Relaxed structures from a DFT study of interstitial H in amorphous In-Ga oxide (In:Ga = 3:1)

They can include metastable forms and reference structures, such as a clean host or a free molecule. Learned potentials proposed many of the starting structures, and made any amorphous part.

A periodic cell (Ga18HIn54O108, charge -1), relaxed in r2SCAN:
181
Lattice="13.2113 0 0 0 13.2113 0 0 0 13.2113" pbc="T T T"
In 5.118 2.684 0.081
In 6.248 7.633 0.174
O 1.774 12.068 0.201
O 12.38 11.521 0.251
O 11.668 1.134 0.411
O 1.051 1.481 0.6
O 9.611 3.618 0.605
O 3.082 3.65 0.573
O 12.177 8.764 0.601
In 7.781 0.45 0.713
In 8.531 9.976 0.659
O 7.613 6.038 0.822
In 5.442 11.111 0.808
O 1.636 6.952 1.147
O 12.28 5.466 1.157
In 0.707 10.514 1.249
In 2.781 0.333 1.252
O 5.848 4.033 1.434
In 3.325 8.28 1.381
In 10.868 12.389 1.383
O 7.342 11.689 1.6
Ga 12.9 1.726 1.844
O 4.998 6.997 1.786
O 7.591 8.424 1.821
O 10.191 7.033 1.917
O 6.622 1.582 2.033
O 4.874 9.615 2.041
O 9.284 0.274 2.16
Ga 0.368 6.22 2.237
O 4.411 12.439 2.156
Ga 2.662 3.443 2.304
In 10.714 4.611 2.27
O 9.845 10.561 2.283
Ga 8.42 6.664 2.359
Ga 5.072 5.341 2.475
In 11.184 8.919 2.582
O 2.236 9.883 2.586
O 3.628 1.835 2.734
O 12.232 0.197 2.818
O 11.661 2.796 2.764
O 1.092 2.653 3.045
In 7.252 3.362 3.022
O 8.798 4.834 3.026
O 3.384 4.925 3.081
O 12.763 10.351 3.088
O 12.826 7.651 3.185
O 1.779 12.795 3.186
Ga 8.483 11.869 3.31
In 6.341 8.999 3.428
In 5.427 0.621 3.467
In 3.344 11.319 3.746
O 0.759 5.325 3.823
In 10.56 1.202 3.892
O 6.17 4.966 3.923
O 8.172 7.244 4.135
In 1.086 8.94 4.134
In 0.003 12.073 4.154
In 2.322 1.295 4.332
O 8.8 2.392 4.277
O 2.884 7.829 4.252
O 11.268 4.99 4.409
H 9.099 7.494 4.382
O 9.885 12.487 4.382
O 7.088 12.767 4.365
O 10.499 8.327 4.536
O 7.907 10.197 4.463
In 13.004 3.573 4.604
O 6.004 2.213 4.822
In 2.563 5.817 4.836
O 4.948 10.426 4.753
O 5.689 7.692 4.867
O 3.886 0.017 5.005
In 11.959 6.868 5.017
O 1.493 10.827 5.209
O 11.432 2.44 5.54
In 9.746 3.911 5.474
In 6.903 6.179 5.518
Ga 9.481 9.529 5.529
O 3.102 3.828 5.58
In 7.738 1.165 5.747
O 1.092 1.992 5.792
Ga 4.867 3.259 5.824
O 0.466 7.75 5.771
In 4.191 8.654 5.817
O 12.273 12.802 5.79
In 6.667 11.155 5.984
In 10.362 11.921 6.353
O 8.73 5.521 6.478
O 0.546 4.492 6.572
O 5.866 4.567 6.613
O 3.248 6.677 6.738
O 9.403 0.493 6.848
O 8.533 2.849 7.007
O 11.352 6.336 6.98
O 8.948 8.436 7.016
O 6.319 13.106 6.963
In 4.264 0.136 7.131
In 12.734 1.174 7.054
Ga 1.977 3.28 7.123
O 4.17 2.173 7.244
O 5.65 9.745 7.299
In 1.375 10.98 7.307
O 2.992 9.35 7.369
In 1.569 7.858 7.5
O 8.161 11.185 7.614
O 6.388 6.855 7.666
Ga 9.721 6.88 7.707
Ga 12.688 5.357 7.771
O 3.209 11.816 7.86
In 4.62 5.69 7.998
O 11.238 11.033 8.006
In 7.675 4.445 8.109
O 0.512 12.721 8.228
Ga 9.617 1.749 8.269
O 0.357 9.42 8.32
O 1.049 2.157 8.411
Ga 6.54 8.504 8.389
O 11.437 1.807 8.541
O 2.983 4.25 8.511
In 9.579 9.891 8.645
Ga 4.155 10.329 8.696
O 0.584 6.515 8.758
In 7.202 12.628 8.873
O 11.909 4.506 9.135
O 5.908 4.289 9.206
O 8.905 5.939 9.152
In 4.414 2.696 9.334
O 10.514 7.955 9.256
Ga 1.593 0.431 9.537
O 8.816 0.627 9.546
O 5.327 11.648 9.506
O 8.829 3.219 9.558
O 7.838 9.025 9.648
O 3.394 0.842 9.685
O 6.05 1.289 9.723
O 5.234 8.846 9.729
In 12.466 11.424 9.665
In 12.566 8.105 9.764
In 12.803 2.785 9.997
O 4.112 6.325 10.015
In 2.072 5.497 10.088
O 3.013 9.757 10.14
In 10.229 4.588 10.299
O 10.306 10.658 10.451
O 1.199 12.117 10.666
In 8.76 7.469 10.795
Ga 3.735 8.092 10.814
In 7.655 2.007 10.901
In 6.358 10.298 10.876
O 7.554 11.996 10.92
O 11.712 12.944 10.945
O 0.86 1.432 11.016
O 1.953 7.366 10.971
O 12.884 9.736 11.035
In 4.876 0.078 11.116
O 1.078 4.057 11.062
In 5.659 5.175 11.079
In 9.632 12.562 11.094
O 11.245 3.124 11.407
O 4.295 3.527 11.354
O 6.84 6.812 11.493
O 12.338 6.942 11.562
In 2.471 10.888 11.752
O 9.599 5.749 11.94
O 7.126 3.815 11.997
In 2.17 2.699 12.19
O 4.56 11.472 12.17
O 9.076 1.174 12.334
In 11.219 10.045 12.266
In 0.058 13.192 12.361
O 6.338 1.067 12.475
O 9.62 8.535 12.496
In 0.74 7.762 12.601
O 4.316 8.076 12.576
O 3.662 1.146 12.69
Ga 10.496 2.292 12.825
O 6.72 9.7 12.816
Ga 8.346 4.746 13.01
O 9.697 11.53 12.992
O 1.917 9.39 13.143
In 11.01 6.905 13.177

A periodic cell (Ga18HIn54O108, charge -1), relaxed in HSE06:
181
Lattice="13.2113 0 0 0 13.2113 0 0 0 13.2113" pbc="T T T"
In 5.074 2.726 0.038
In 6.25 7.641 0.169
O 1.773 12.057 0.222
O 12.38 11.519 0.263
O 11.67 1.132 0.404
O 1.047 1.46 0.609
O 9.639 3.635 0.568
O 3.035 3.657 0.57
O 12.173 8.782 0.599
In 7.765 0.48 0.73
In 8.531 9.978 0.665
O 7.613 6.042 0.805
In 5.452 11.108 0.821
O 12.277 5.494 1.167
O 1.636 6.97 1.163
In 0.703 10.502 1.249
In 2.787 0.321 1.251
O 5.836 4.001 1.424
In 3.335 8.291 1.354
In 10.862 12.384 1.374
O 7.344 11.709 1.589
O 4.969 6.968 1.734
Ga 12.895 1.709 1.843
O 7.578 8.43 1.813
O 10.185 7.066 1.89
O 4.891 9.602 2.039
O 9.295 0.283 2.131
O 6.663 1.579 2.101
O 4.411 12.434 2.171
Ga 2.659 3.431 2.309
In 10.728 4.605 2.251
Ga 0.368 6.231 2.251
Ga 8.428 6.663 2.339
O 9.843 10.568 2.289
Ga 5.08 5.329 2.453
In 11.186 8.925 2.577
O 2.238 9.866 2.588
O 3.608 1.818 2.731
O 11.66 2.796 2.743
O 12.224 0.191 2.819
In 7.266 3.375 3.018
O 8.817 4.831 2.965
O 1.085 2.648 3.052
O 3.415 4.888 3.103
O 12.774 10.346 3.087
O 12.82 7.651 3.199
O 1.774 12.782 3.2
Ga 8.483 11.883 3.318
In 6.354 9.008 3.436
In 5.424 0.627 3.478
In 3.338 11.311 3.742
In 10.547 1.228 3.848
O 0.789 5.311 3.815
O 6.212 4.99 3.881
O 8.17 7.231 4.113
In 1.085 8.934 4.142
In 0 12.063 4.151
In 2.302 1.285 4.321
O 8.803 2.416 4.285
O 2.865 7.821 4.306
O 11.274 4.991 4.405
H 9.081 7.52 4.361
O 9.863 12.554 4.381
O 7.079 12.766 4.372
O 10.482 8.326 4.515
O 7.891 10.204 4.46
In 13.007 3.581 4.607
In 2.588 5.799 4.833
O 4.93 10.431 4.764
O 5.999 2.198 4.853
O 5.692 7.704 4.864
O 3.873 0.028 4.992
In 11.925 6.881 5.02
O 1.486 10.816 5.218
O 11.439 2.436 5.51
In 9.769 3.9 5.487
In 6.901 6.181 5.505
Ga 9.52 9.556 5.538
O 3.109 3.819 5.614
In 7.756 1.147 5.733
O 1.096 1.988 5.791
O 0.42 7.769 5.772
In 4.196 8.66 5.822
O 12.303 12.778 5.803
Ga 4.866 3.231 5.865
In 6.682 11.14 6.002
In 10.386 11.911 6.328
O 8.717 5.5 6.463
O 0.53 4.48 6.587
O 5.86 4.576 6.592
O 3.235 6.657 6.743
O 9.374 0.447 6.868
O 8.561 2.83 7.004
O 11.341 6.316 6.977
O 8.982 8.437 7.012
O 6.32 13.087 6.965
In 4.276 0.116 7.084
In 12.753 1.157 7.052
Ga 1.964 3.285 7.133
O 4.191 2.14 7.276
O 5.637 9.741 7.3
In 1.391 10.97 7.315
O 2.995 9.336 7.377
In 1.561 7.851 7.468
O 6.37 6.869 7.647
Ga 9.724 6.884 7.713
O 8.098 11.153 7.674
Ga 12.687 5.367 7.784
O 3.223 11.819 7.854
In 4.624 5.685 7.984
O 11.223 11.063 8.036
In 7.69 4.425 8.089
O 0.533 12.707 8.249
Ga 9.618 1.716 8.267
O 0.372 9.406 8.301
O 1.045 2.148 8.411
Ga 6.528 8.505 8.39
O 11.442 1.797 8.515
O 2.994 4.239 8.518
In 9.573 9.901 8.64
Ga 4.156 10.332 8.709
O 0.591 6.527 8.759
In 7.183 12.629 8.887
O 11.909 4.509 9.143
O 8.908 5.929 9.139
O 5.919 4.282 9.173
O 10.519 7.955 9.257
In 4.415 2.688 9.351
O 8.827 3.207 9.547
O 5.321 11.642 9.537
Ga 1.595 0.432 9.565
O 8.802 0.621 9.558
O 7.835 9.002 9.644
O 5.239 8.859 9.737
In 12.449 11.453 9.664
O 3.38 0.866 9.759
O 6.045 1.288 9.758
In 12.563 8.127 9.751
In 12.8 2.787 9.982
O 4.131 6.327 9.999
In 2.096 5.492 10.085
O 3.023 9.763 10.162
In 10.218 4.571 10.287
O 10.238 10.649 10.464
O 1.2 12.126 10.699
In 8.773 7.473 10.789
Ga 3.745 8.093 10.815
In 7.658 2.01 10.908
In 6.383 10.294 10.87
O 7.525 12.016 10.941
O 0.817 1.43 11.025
O 1.106 4.04 11.034
In 5.702 5.182 11.035
O 1.987 7.333 11
O 12.841 9.771 10.99
O 11.687 12.912 10.972
In 4.882 0.087 11.144
In 9.605 12.547 11.104
O 4.332 3.565 11.35
O 11.233 3.104 11.379
O 6.852 6.817 11.495
O 12.357 6.99 11.569
In 2.482 10.899 11.766
O 9.626 5.764 11.917
O 7.172 3.843 11.955
In 2.121 2.681 12.212
O 4.545 11.512 12.215
O 9.063 1.169 12.341
In 11.211 10.053 12.252
In 0.046 13.175 12.366
O 6.325 1.112 12.507
O 9.623 8.539 12.49
In 0.764 7.741 12.607
O 4.33 8.115 12.573
O 3.646 1.173 12.703
Ga 10.497 2.281 12.808
O 6.726 9.712 12.812
Ga 8.37 4.766 12.992
O 9.706 11.509 12.997
O 1.9 9.393 13.132
In 11.017 6.934 13.169
